Relaxed surfaces of Pd2Bi (I4/mmm)

Miller indices refer to the conventional cell with roughly a = 3.6 Å, c = 8.7 Å. A slab's termination, or an adsorbate's site, needn't be the most stable one. Unless it was free, the lattice is the bulk crystal's, which may come from another functional.

A (110) slab with H added as an adsorbate (3 Bi, 1 H and 6 Pd atoms), relaxed in RPBE with the first 6 atoms held:
10
Lattice="5.1113 0 0 -2.4948 4.4611 0 0 0 19.6318" pbc="T T F"
Bi 0 0 6.023
Pd 2.584 1.482 6.092
Pd 0.033 2.979 6.092
Pd 3.864 0.731 8.566
Bi 1.308 2.231 8.566
Pd -1.248 3.73 8.566
Pd 2.582 1.476 11.11
Pd 0.028 2.974 11.11
Bi 2.616 4.46 11.106
H 1.312 2.236 12.04

A (110) slab with CO added as an adsorbate (3 Bi, 1 C, 1 O and 6 Pd atoms), relaxed in RPBE with the first 6 atoms held:
11
Lattice="5.1113 0 0 -2.4948 4.4611 0 0 0 19.6318" pbc="T T F"
Bi 0 0 6.023
Pd 2.584 1.482 6.092
Pd 0.033 2.979 6.092
Pd 3.864 0.731 8.566
Bi 1.308 2.231 8.566
Pd -1.248 3.73 8.566
Bi 5.05 0.03 11.045
Pd 2.521 1.512 10.991
Pd -0.072 3.033 11.431
C -0.042 3.003 13.37
O 0.023 2.954 14.522

A (110) slab with CO added as an adsorbate (3 Bi, 1 C, 1 O and 6 Pd atoms), relaxed in RPBE with the first 6 atoms held:
11
Lattice="5.1113 0 0 -2.4948 4.4611 0 0 0 19.6318" pbc="T T F"
Bi 0 0 6.023
Pd 2.584 1.482 6.092
Pd 0.033 2.979 6.092
Pd 3.864 0.731 8.566
Bi 1.308 2.231 8.566
Pd -1.248 3.73 8.566
Bi 2.616 4.456 11.044
Pd 2.565 1.487 11.277
Pd 0.054 2.96 11.283
C 1.314 2.223 12.739
O 1.314 2.224 13.914

A (110) slab (3 Bi and 6 Pd atoms), relaxed in RPBE with the first 6 atoms held:
9
Lattice="5.1113 0 0 -2.4948 4.4611 0 0 0 19.6318" pbc="T T F"
Bi 0 0 6.023
Pd 2.584 1.482 6.092
Pd 0.033 2.979 6.092
Pd 3.864 0.731 8.566
Bi 1.308 2.231 8.566
Pd -1.248 3.73 8.566
Bi 5.105 0.001 11.103
Pd 2.575 1.484 11.051
Pd 0.028 2.978 11.052
